Relaxed surfaces of Y3Sc2Ga3O12 (Ibca)

Miller indices refer to the conventional cell with roughly a = 12.5 Å, b = 12.5 Å, c = 12.5 Å. A slab's termination, or an adsorbate's site, needn't be the most stable one. Unless it was free, the lattice is the bulk crystal's, which may come from another functional.

A (210) slab (48 Ga, 192 O, 32 Sc and 48 Y atoms), relaxed in r2SCAN:
320
Lattice="12.4095 0 0 0 27.821 0 0 0 27.658" pbc="T T F"
O 7.928 4.866 7.845
O 4.851 18.367 8.164
O 8.018 19.887 8.413
Ga 6.431 5.592 8.515
O 12.202 21.419 8.536
O 10.169 27.214 8.515
O 4.55 5.615 8.62
O 6.517 7.442 8.599
O 2.98 9.095 8.584
O 8.395 13.35 8.578
Ga 6.418 19.05 8.667
O 7.302 0.924 8.909
O 9.172 9.284 8.946
O 3.804 12.928 8.93
O 11.249 14.972 8.89
O 3.133 20.7 8.939
O 9.475 23.125 8.894
O 2.364 26.914 8.943
O 1.148 1.589 9.206
Y 6.191 13.294 9.195
Y 12.349 27.245 9.155
Sc 3.165 4.503 9.284
Sc 3.062 11.111 9.333
Ga 12.163 13.505 9.318
O 5.079 15.344 9.304
Sc 3.345 18.648 9.298
O 11.766 25.171 9.321
O 6.845 25.607 9.346
O 6.84 11.238 9.372
Sc 3.201 25.244 9.399
Ga 6.396 27.283 9.371
Y 9.209 4.63 9.534
O 11.55 11.893 9.461
Ga 10.856 22.084 9.495
O 5.646 23.073 9.543
Y 9.514 25.268 9.483
Sc 9.278 0.792 9.572
Ga 1.606 8.239 9.56
Ga 7.861 8.197 9.582
O 0.317 9.521 9.598
Y 9.084 11.451 9.568
Sc 9.276 14.749 9.646
Sc 3.193 14.815 9.645
Sc 2.985 0.927 9.667
O 11.46 3.972 9.665
O 0.435 6.784 9.672
Y 4.713 8.16 9.74
Y 9.443 18.732 9.722
Y 7.737 21.909 9.735
O 3.957 2.801 9.791
Ga 4.544 21.61 9.784
Y 1.388 21.857 9.784
Y 10.962 8.255 9.875
O 2.354 16.832 9.886
O 7.111 17.768 9.873
O 5.902 20.363 9.98
O 1.188 14.251 10.132
O 11.693 18.485 10.086
O 4.97 0.259 10.16
O 6.791 4.61 10.166
O 9.033 6.833 10.244
Ga 12.293 2.441 10.256
O 1.883 24.13 10.256
Y 6.277 2.361 10.386
Ga 6.217 16.233 10.406
Y 12.369 16.363 10.351
O 9.723 20.84 10.44
O 11.172 0.971 10.488
O 8.634 2.626 10.49
O 4.417 10.318 10.533
O 9.89 16.582 10.5
O 7.437 14.876 10.631
O 6.686 8.827 10.927
O 1.871 11.477 10.913
O 7.956 23.889 10.939
Ga 6.145 24.516 10.888
O 2.759 8.105 11.023
Ga 0.008 10.829 10.958
O 11.921 22.737 10.973
Ga 12.356 24.64 11.035
O 4.337 25.349 10.953
O 8.865 27.325 11.016
O 2.493 4.945 11.054
O 10.602 10.094 11.087
Ga 6.238 10.783 11.113
O 9.689 13.468 11.102
O 3.856 18.876 11.244
O 3.475 22.069 11.211
O 0.386 26.654 11.301
Y 12.363 5.267 11.401
O 5.802 12.768 11.37
O 5.031 6.616 11.53
O 1.187 20.443 11.544
O 10.51 25.254 11.623
O 2.754 0.868 11.65
O 8.05 11.401 11.706
O 3.409 14.751 11.661
Ga 12.388 19.064 11.673
O 10.001 4.773 11.806
Ga 6.109 5.157 11.78
O 0.609 3.018 11.886
O 11.185 7.274 11.931
O 8.631 18.707 11.858
Y 6.251 19.028 11.855
O 5.556 16.828 12.037
O 7.451 21.184 12.021
O 6.621 1.101 12.331
Sc 9.281 3.05 12.345
O 5.448 3.501 12.287
Sc 3.098 6.587 12.308
O 11.968 15.027 12.339
Sc 9.289 16.923 12.348
Y 3.101 17.026 12.325
O 0.702 17.453 12.288
Y 3.05 3.13 12.375
Sc 9.262 6.575 12.396
Y 3.079 10.132 12.381
Sc 3.101 20.466 12.423
Y 3.088 23.964 12.362
Sc 9.246 23.979 12.399
O 6.489 26.063 12.39
Ga 1.561 27.486 12.434
Y 10.864 27.452 12.441
O 0.678 9.638 12.54
Sc 9.287 10.124 12.496
O 12.098 12.173 12.45
Y 7.692 13.545 12.548
Ga 10.859 13.54 12.503
Y 1.523 13.56 12.452
Ga 4.613 13.582 12.493
Sc 9.353 20.544 12.482
Ga 7.723 27.415 12.461
Y 4.679 27.46 12.474
O 5.59 23.523 12.551
O 0.7 24.183 12.821
O 7.335 5.902 12.926
O 5.577 10.272 12.924
O 11.28 19.831 12.943
O 1.172 6.519 13.098
Ga 0.043 7.982 13.081
Y 6.217 8.007 13.131
O 8.559 8.394 13.074
O 2.805 26.332 13.122
O 3.372 12.418 13.187
Ga 6.21 21.894 13.17
Y 12.385 21.884 13.162
O 10.053 22.345 13.163
O 10.544 1.872 13.281
O 5.047 20.454 13.275
O 3.882 8.146 13.449
O 8.032 15.8 13.389
O 0.381 0.479 13.577
O 2.26 22.017 13.558
Ga 12.368 2.464 13.742
O 5.782 14.358 13.664
O 4.368 1.628 13.796
Ga 6.189 2.392 13.847
O 3.468 5.072 13.752
O 1.798 15.55 13.789
Ga 12.394 16.326 13.811
O 2.736 18.982 13.841
O 8.941 27.557 13.817
O 8.003 3.168 13.869
O 9.673 13.646 13.906
Ga 6.163 16.254 13.916
O 10.572 17.09 13.862
O 11.987 4.36 13.994
O 6.586 18.239 14.081
O 8.465 24.522 14.1
O 10.087 10.572 14.209
O 1.828 2.918 14.269
O 4.339 16.846 14.377
O 11.251 26.085 14.383
O 9.577 6.3 14.471
Y 0.012 10.711 14.527
O 9.01 20.207 14.536
O 3.848 24.194 14.495
Ga 0.005 24.645 14.488
Y 6.181 24.655 14.496
O 2.354 10.324 14.584
Ga 6.247 10.736 14.577
O 7.377 12.199 14.56
O 11.781 8.446 14.734
O 1.13 12.816 14.732
O 5.075 26.708 14.715
O 6.905 22.356 14.837
Y 1.487 5.173 15.11
O 6.882 9.08 15.118
O 11.795 23.016 15.107
Ga 10.818 5.136 15.165
Ga 4.654 5.178 15.155
Y 7.728 5.158 15.206
O 5.893 6.545 15.208
Sc 3.082 8.594 15.162
Ga 1.518 19.124 15.197
Y 4.659 19.087 15.217
Ga 7.765 19.053 15.224
Y 10.884 19.079 15.184
Sc 3.148 25.995 15.176
Sc 9.306 26.073 15.235
Y 9.306 1.692 15.333
Sc 3.084 1.795 15.31
O 5.763 3.691 15.319
Y 9.284 8.586 15.277
Sc 3.057 12.143 15.263
Sc 9.303 12.131 15.35
Y 9.255 15.588 15.283
Sc 3.077 15.669 15.313
O 0.417 17.618 15.327
O 0.284 20.476 15.268
Sc 3.042 22.56 15.259
Y 9.292 22.575 15.296
O 6.907 1.265 15.37
O 11.652 15.217 15.371
O 11.761 1.89 15.621
O 1.247 25.355 15.637
O 4.98 11.444 15.727
O 2.427 0.011 15.8
O 6.814 15.7 15.772
Y 0.047 27.511 15.803
Ga 12.314 13.561 15.878
O 3.796 13.945 15.852
O 9.613 3.967 15.997
O 1.845 7.317 15.952
O 8.959 17.85 16.008
O 4.305 21.285 16.035
Ga 6.183 27.475 15.985
O 11.236 12.102 16.128
O 7.392 26.096 16.114
O 12.007 5.95 16.288
Y 6.158 13.451 16.257
O 6.591 19.885 16.357
O 9.68 24.47 16.447
O 10.061 27.663 16.414
Ga 0.033 7.935 16.545
O 3.484 5.25 16.556
O 4.397 8.624 16.571
O 8.964 10.613 16.635
O 8.698 13.773 16.604
O 2.66 19.214 16.642
Ga 6.151 21.899 16.623
O 8.076 7.241 16.745
Ga 6.213 7.889 16.7
O 0.481 9.891 16.731
O 10.542 21.19 16.705
O 1.752 22.65 16.719
O 5.717 23.802 16.685
Ga 12.349 22.023 16.77
O 1.232 3.842 17.027
O 10.622 8.4 17.125
O 3.686 2.136 17.158
O 2.429 16.092 17.168
O 4.968 17.747 17.17
O 3.518 25.699 17.218
Y 6.164 2.355 17.307
Ga 0.012 2.485 17.252
Y 0.072 16.357 17.272
O 2.828 11.885 17.414
Ga 6.088 16.277 17.403
O 8.087 22.409 17.402
O 7.392 4.467 17.526
O 0.587 14.108 17.492
O 11.175 18.46 17.498
O 5.488 0.233 17.572
O 12.107 26.176 17.678
O 0.906 0.95 17.785
O 8.559 1.886 17.772
Y 4.757 10.463 17.783
Y 10.918 10.558 17.918
O 10.161 15.917 17.867
Y 1.532 24.63 17.923
Y 7.593 24.682 17.874
Ga 10.749 24.929 17.874
Y 3.238 27.807 17.936
Sc 9.397 3.903 18.014
Sc 3.072 3.969 18.012
O 6.639 11.934 17.986
O 5.256 14.746 17.993
Sc 9.19 17.791 17.991
Y 2.88 7.267 18.09
O 6.521 9.197 18.06
Ga 1.657 10.522 18.076
Ga 7.811 10.48 18.098
Y 3.005 14.088 18.124
Sc 3.073 17.926 18.086
O 11.851 23.466 18.115
O 5.345 6.825 18.197
Y 3.309 21.271 18.175
Ga 4.651 24.455 18.163
Ga 5.959 5.213 18.34
O 0.635 7.48 18.286
Sc 9.267 7.607 18.325
Ga 0.192 19.256 18.287
O 0.641 20.932 18.312
Sc 9.406 21.295 18.259
O 5.562 21.368 18.337
Sc 9.55 0.07 18.36
O 11.284 3.375 18.354
Sc 9.37 14.215 18.374
Y 12.396 5.424 18.463
O 7.353 17.129 18.452
Y 6.145 19.294 18.503
O 10.009 5.79 18.728
O 2.967 9.434 18.712
O 1.097 17.794 18.749
O 8.569 19.625 18.715
O 9.338 25.839 18.719
O 5.044 3.746 18.768
O 3.271 23.414 18.764
O 10.754 13.103 19.038
Ga 0.213 27.489 18.991
O 2.19 5.368 19.081
O 9.185 9.623 19.074
O 0.312 11.276 19.059
Ga 0.226 13.126 19.143
O 3.964 19.325 19.143
O 5.997 25.12 19.122
O 1.813 26.652 19.245
O 11.055 0.351 19.494
O 1.723 13.852 19.813

A (012) slab (48 Ga, 192 O, 32 Sc and 48 Y atoms), relaxed in r2SCAN with the first 140 atoms held:
320
Lattice="12.6516 0 0 0 27.7117 0 0 0 27.6359" pbc="T T F"
O 6.077 2.578 11.61
O 6.575 16.434 11.61
Y 3.163 6.904 11.733
O 8.215 8.287 11.71
O 11.442 12.928 11.664
Y 9.489 20.76 11.733
O 4.436 22.142 11.71
O 1.21 26.784 11.664
Ga 9.489 6.948 11.754
Ga 3.163 20.804 11.754
O 3.919 4.648 11.928
O 0.708 6.467 11.945
O 8.732 18.504 11.928
O 11.943 20.323 11.945
O 1.89 8.884 12.009
O 10.762 22.74 12.009
O 9.751 2.782 12.273
O 8.732 5.35 12.279
O 2.901 16.638 12.273
O 3.919 19.205 12.279
Y 1.577 1.371 12.431
Sc 4.766 1.371 12.431
Y 7.903 1.371 12.431
Sc 11.092 1.371 12.431
Ga 0 4.833 12.435
Y 6.326 4.854 12.393
Ga 0 8.299 12.431
Ga 6.326 8.299 12.431
Ga 0 11.765 12.427
Sc 1.56 15.227 12.431
Y 4.749 15.227 12.431
Sc 7.885 15.227 12.431
Y 11.075 15.227 12.431
Ga 0 18.689 12.435
Y 6.326 18.71 12.393
Ga 0 22.155 12.431
Ga 6.326 22.155 12.431
Ga 0 25.62 12.427
Y 6.326 11.744 12.469
Y 6.326 25.6 12.469
O 3.919 11.248 12.583
O 2.901 13.815 12.589
O 8.732 25.104 12.583
O 9.751 27.671 12.589
O 10.762 7.714 12.853
O 11.943 10.131 12.917
O 8.732 11.949 12.934
O 1.89 21.57 12.853
O 0.708 23.987 12.917
O 3.919 25.805 12.934
Ga 3.163 9.65 13.108
Y 9.489 9.693 13.129
Y 3.163 23.549 13.129
Ga 9.489 23.505 13.108
O 1.21 3.669 13.198
O 4.436 8.311 13.152
O 11.442 17.525 13.198
O 8.215 22.167 13.152
O 6.077 0.164 13.252
O 6.575 14.02 13.252
O 7.034 9.785 13.607
O 5.617 23.641 13.607
O 3.425 2.09 13.656
O 6.575 6.844 13.746
O 9.226 15.945 13.656
O 6.077 20.7 13.746
O 7.536 3.362 13.812
Sc 3.163 4.14 13.818
Sc 9.489 4.14 13.818
O 11.442 4.919 13.824
O 5.116 17.217 13.812
Sc 3.163 17.996 13.818
Sc 9.489 17.996 13.818
O 1.21 18.775 13.824
O 12.403 1.436 13.889
O 0.249 15.292 13.889
O 2.901 6.191 13.98
O 0.708 12.351 14.029
O 9.751 20.047 13.98
O 11.943 26.207 14.029
O 5.116 4.611 14.438
O 0.249 8.116 14.383
O 7.536 18.467 14.438
O 12.403 21.972 14.383
Y 3.163 12.443 14.507
Ga 9.489 12.487 14.528
O 10.762 13.825 14.484
Ga 3.163 26.342 14.528
Y 9.489 26.299 14.507
O 1.89 27.681 14.484
O 2.407 10.187 14.702
O 5.617 12.005 14.719
O 10.245 24.043 14.702
O 7.034 25.861 14.719
O 8.215 0.567 14.783
O 4.436 14.422 14.783
O 9.226 8.321 15.047
O 3.425 22.177 15.047
O 10.245 10.888 15.053
O 2.407 24.744 15.053
Y 0 3.427 15.243
Ga 6.326 3.447 15.201
Sc 1.56 6.91 15.205
Y 4.749 6.91 15.205
Sc 7.885 6.91 15.205
Y 11.075 6.91 15.205
Y 0 10.392 15.167
Ga 6.326 10.372 15.209
Ga 0 13.837 15.205
Ga 6.326 13.837 15.205
Y 0 17.282 15.243
Ga 6.326 17.303 15.201
Y 1.577 20.765 15.205
Sc 4.766 20.765 15.205
Y 7.903 20.765 15.205
Sc 11.092 20.765 15.205
Y 0 24.248 15.167
Ga 6.326 24.227 15.209
Ga 0 27.693 15.205
Ga 6.326 27.693 15.205
O 10.245 2.931 15.357
O 9.226 5.498 15.363
O 2.407 16.787 15.357
O 3.425 19.354 15.363
O 8.215 13.252 15.627
O 4.436 27.108 15.627
O 5.617 1.814 15.691
O 2.407 3.632 15.708
O 7.034 15.669 15.691
O 10.245 17.488 15.708
Ga 9.489 1.332 15.881
Y 3.163 1.376 15.903
O 1.89 13.85 15.926
Ga 3.163 15.188 15.881
Y 9.489 15.232 15.903
O 10.762 27.706 15.926
O 0.249 5.703 16.026
O 5.116 9.208 15.972
O 12.403 19.558 16.026
O 7.536 23.064 15.972
O 11.343 6.115 7.895
O 4.914 6.138 8.318
Sc 9.697 6.998 8.267
O 1.361 7.856 8.428
O 9.821 8.928 8.411
O 6.297 9.824 8.402
Sc 3.138 6.919 8.473
O 11.869 15.229 8.529
O 3.067 23.104 8.462
O 0.759 1.364 8.597
O 7.781 7.125 8.944
O 12.597 11.019 8.891
O 6.193 21.932 8.876
O 0.009 24.833 8.912
O 5.657 1.003 8.959
O 7.04 14.938 8.969
Y 2.937 1.273 9.074
O 10.77 2.746 9.093
Y 9.694 15.113 9.069
O 1.846 16.706 9.062
O 10.281 13.055 9.2
Ga 3.015 15.321 9.185
O 2.344 26.868 9.198
Ga 9.683 1.341 9.25
O 4.342 3.117 9.305
O 8.26 17.193 9.254
Ga 6.3 6.196 9.447
O 2.32 13.753 9.448
Sc 1.536 23.658 9.424
O 10.323 27.432 9.418
Y 12.64 6.486 9.535
Sc 11.131 9.877 9.502
Y 12.538 13.128 9.545
Y 0.107 27.025 9.525
Y 7.918 9.353 9.635
Sc 4.873 9.727 9.617
O 3.389 11.012 9.571
Sc 7.858 23.146 9.64
O 9.031 24.749 9.609
Ga 6.175 2.772 9.719
O 4.5 16.244 9.748
Ga 12.636 16.416 9.726
Ga 6.508 16.649 9.701
Ga 6.241 20.343 9.675
Ga 12.629 2.61 9.778
O 2.309 5.615 9.763
Y 1.593 9.682 9.756
Ga 6.472 13.484 9.803
O 10.541 19.486 9.841
Y 4.616 23.461 9.792
Ga 6.119 27.253 9.8
O 7.036 4.458 9.944
O 3.56 8.202 9.907
O 5.662 18.645 9.916
Y 12.637 20.132 9.886
O 9.37 22.064 9.891
Y 11.002 23.713 9.939
O 8.204 2.068 9.995
O 10.207 6.311 10.195
O 2.341 20.145 10.216
O 5.118 25.805 10.219
Ga 3.175 4.097 10.32
Ga 9.55 18.019 10.292
O 0.188 22.305 10.3
Y 9.549 4.166 10.404
O 7.477 12.17 10.428
Y 3.057 18.066 10.409
O 1.895 2.744 10.512
O 12.292 8.567 10.497
O 10.765 16.626 10.458
O 12.042 4.192 10.769
O 9.739 10.416 10.82
O 0.589 18.105 10.753
Sc 3.131 12.423 10.933
O 5.055 13.465 10.923
O 2.806 24.225 10.916
Sc 9.407 26.265 10.931
O 12.393 1.195 11.035
Sc 9.512 12.421 10.969
O 0.245 15.115 11.035
Sc 3.08 26.276 10.953
O 7.456 27.133 11.012
O 1.237 11.761 11.094
O 6.621 23.608 11.14
O 3.492 0.6 11.194
O 5.746 6.713 11.221
O 6.108 9.766 11.176
O 9.195 14.537 11.195
O 11.329 25.561 11.159
O 7.045 20.662 11.285
O 0.719 1.475 16.351
O 2.869 7.599 16.441
O 12.072 15.424 16.415
O 9.818 21.536 16.442
O 7.563 10.375 16.542
O 12.434 12.37 16.46
O 5.003 24.287 16.477
O 0.295 26.24 16.496
O 6.571 7.022 16.601
O 6.067 20.942 16.601
O 1.131 22.715 16.624
O 11.381 8.672 16.713
Sc 3.186 9.715 16.667
Sc 9.457 9.713 16.703
Sc 3.081 23.583 16.705
Sc 9.406 23.572 16.683
O 9.132 25.623 16.72
O 3.414 11.721 16.816
O 6.915 4.031 16.883
O 5.716 17.945 16.867
O 5.966 13.569 17.139
O 8.22 19.392 17.124
Y 9.383 4.07 17.227
O 4.439 5.511 17.178
O 1.151 9.967 17.208
Y 3.223 17.97 17.232
Ga 3.224 4.117 17.344
Ga 9.501 18.039 17.316
O 6.513 27.543 17.335
O 8.667 1.991 17.42
O 3.881 15.825 17.441
O 11.443 24.043 17.417
O 1.879 20.068 17.641
O 3.044 0.072 17.745
O 11.988 3.491 17.72
O 9.886 13.934 17.729
O 0.711 17.678 17.692
Y 4.676 26.135 17.696
Y 6.311 2.004 17.75
O 4.215 2.65 17.795
Ga 0.146 8.652 17.832
Ga 12.445 22.595 17.836
Y 10.942 26.387 17.844
Ga 0.182 5.487 17.935
Ga 6.31 5.72 17.91
O 10.826 5.892 17.888
Y 7.919 12.455 17.88
O 8.635 16.522 17.873
Ga 12.501 19.364 17.917
Ga 6.303 19.526 17.858
Ga 12.566 1.793 17.961
Sc 11.198 12.409 18.019
Y 1.592 12.783 18.001
O 2.705 25.099 18.027
Sc 1.532 26.702 17.996
Y 6.212 9.008 18.091
O 9.715 11.124 18.065
Sc 4.806 12.26 18.134
Y 6.314 15.651 18.101
Y 6.433 22.822 18.111
O 8.645 8.383 18.188
Ga 12.626 15.94 18.189
O 3.997 22.415 18.218
Sc 7.862 26.189 18.212
O 10.667 19.019 18.331
O 1.934 4.944 18.382
O 3.955 9.082 18.436
Ga 3.357 20.796 18.386
O 8.67 22.98 18.438
Ga 9.341 6.815 18.451
O 4.444 19.39 18.543
O 8.172 5.431 18.574
Y 3.368 7.023 18.567
Y 9.263 20.863 18.562
O 0.714 7.198 18.667
O 6.271 11.117 18.744
O 1.455 15.011 18.692
O 11.982 21.133 18.677
O 6.335 25.015 18.723
O 12.519 0.205 18.76
O 7.085 20.773 19.039
O 5.543 6.908 19.106
O 12.623 12.313 19.234
O 3.495 13.209 19.225
O 7.687 14.28 19.208
Sc 9.464 15.217 19.163
O 9.393 26.744 19.174
O 11.239 15.998 19.318
Sc 3.371 15.139 19.369
O 5.018 16.021 19.74

A (010) slab (24 Ga, 96 O, 16 Sc and 24 Y atoms), relaxed in r2SCAN with the first 68 atoms held:
160
Lattice="12.4095 0 0 0 12.6516 0 0 0 27.7377" pbc="T T F"
O 2.759 1.21 11.608
O 9.651 5.116 11.608
O 3.446 7.536 11.608
O 8.964 11.442 11.608
O 11.225 2.407 11.915
O 1.185 3.919 11.915
O 7.389 8.732 11.915
O 5.02 10.245 11.915
Ga 1.555 0 12.307
Y 4.696 0 12.307
Ga 7.76 0 12.307
Y 10.901 0 12.307
Sc 3.102 3.163 12.307
Sc 9.307 3.163 12.307
Y 1.509 6.326 12.307
Ga 4.649 6.326 12.307
Y 7.714 6.326 12.307
Ga 10.854 6.326 12.307
Sc 3.102 9.489 12.307
Sc 9.307 9.489 12.307
O 5.02 2.407 12.699
O 7.389 3.919 12.699
O 1.185 8.732 12.699
O 11.225 10.245 12.699
O 8.964 1.21 13.005
O 3.446 5.116 13.005
O 9.651 7.536 13.005
O 2.759 11.442 13.005
O 0.386 0.708 13.548
O 12.024 5.617 13.548
O 5.819 7.034 13.548
O 6.59 11.943 13.548
Y 0 3.163 13.844
Y 6.205 9.489 13.844
Ga 6.205 3.163 13.893
Ga 0 9.489 13.893
O 2.329 2.901 14.213
O 10.081 3.425 14.213
O 3.876 9.226 14.213
O 8.533 9.751 14.213
O 4.377 0.249 14.693
O 8.032 6.077 14.693
O 1.827 6.575 14.693
O 10.582 12.403 14.693
O 6.844 1.89 15.07
O 5.565 4.436 15.07
O 11.77 8.215 15.07
O 0.64 10.762 15.07
Ga 0 0 15.404
Ga 6.205 0 15.404
Sc 3.102 1.56 15.404
Y 9.307 1.577 15.404
Y 3.102 4.749 15.404
Sc 9.307 4.766 15.404
Ga 0 6.326 15.404
Ga 6.205 6.326 15.404
Sc 3.102 7.885 15.404
Y 9.307 7.903 15.404
Y 3.102 11.075 15.404
Sc 9.307 11.092 15.404
O 11.77 1.89 15.738
O 0.64 4.436 15.738
O 6.844 8.215 15.738
O 5.565 10.762 15.738
O 1.827 0.249 16.115
O 10.582 6.077 16.115
O 4.377 6.575 16.115
O 8.032 12.403 16.115
O 10.211 3.008 7.912
Y 0 3.162 7.893
O 2.198 3.318 7.912
O 8.403 9.334 7.912
Y 6.205 9.49 7.893
O 4.006 9.644 7.912
O 7.943 0.162 8.536
O 4.465 6.164 8.537
O 10.67 6.488 8.537
O 1.739 12.49 8.536
O 5.387 1.767 8.943
O 7.023 4.559 8.943
O 0.818 8.093 8.943
O 11.591 10.885 8.943
Sc 9.238 1.62 8.955
Sc 3.17 4.705 8.955
Sc 9.375 7.946 8.955
Sc 3.033 11.031 8.955
Y 3.129 1.558 9.284
Y 9.28 4.768 9.283
Y 3.075 7.884 9.283
Y 9.334 11.094 9.284
Ga 6.21 0.133 9.365
Ga 6.199 6.193 9.365
Ga 12.403 6.459 9.365
Ga 0.006 12.519 9.365
O 0.467 1.846 9.52
O 11.944 4.48 9.52
O 5.739 8.172 9.52
O 6.672 10.806 9.52
O 10.524 0.401 9.81
O 1.886 5.925 9.812
O 8.09 6.726 9.812
O 4.319 12.251 9.81
O 8.595 2.846 10.351
O 3.815 3.48 10.35
O 10.019 9.172 10.35
O 2.39 9.806 10.351
Y 6.204 3.163 10.521
Y 0 9.489 10.521
Ga 0 3.163 10.762
Ga 6.205 9.489 10.762
O 6.562 0.716 11.132
O 5.848 5.61 11.132
O 12.053 7.041 11.132
O 0.357 11.936 11.132
O 3.919 2.933 16.602
O 8.558 3.391 16.614
O 2.353 9.261 16.614
O 10.124 9.719 16.602
Y 6.203 3.065 16.945
Y 12.408 9.586 16.945
Ga -0.001 3.173 16.969
Ga 6.204 9.478 16.969
O 5.8 0.778 17.22
O 6.617 5.588 17.22
O 0.412 7.064 17.22
O 12.005 11.873 17.22
O 2.695 5.103 17.808
O 8.9 7.549 17.808
O 1.344 2.427 17.91
O 7.549 10.224 17.91
O 9.639 1.228 17.954
O 11.192 4.009 18.035
O 4.987 8.643 18.035
O 3.434 11.424 17.954
Y 1.487 0.253 18.44
Y 10.861 6.252 18.372
Y 4.656 6.399 18.372
Y 7.692 12.399 18.44
Sc 3.13 3.114 18.455
Sc 9.378 3.19 18.451
Ga 7.802 6.273 18.469
Ga 1.597 6.379 18.469
Sc 3.173 9.462 18.451
Sc 9.335 9.538 18.455
Ga 4.69 0.043 18.623
Ga 10.895 12.609 18.623
O 3.407 1.265 19.127
O 7.384 2.889 19.088
O 4.844 4.085 19.055
O 9.091 5.14 19.124
O 2.887 7.512 19.124
O 11.049 8.566 19.055
O 1.179 9.763 19.088
O 9.612 11.387 19.127
O 12.226 0.472 19.68
O 6.021 12.18 19.68
Ga 6.489 4.27 19.752
Ga 0.284 8.382 19.752
O 6.529 6.088 19.866
O 0.324 6.563 19.866
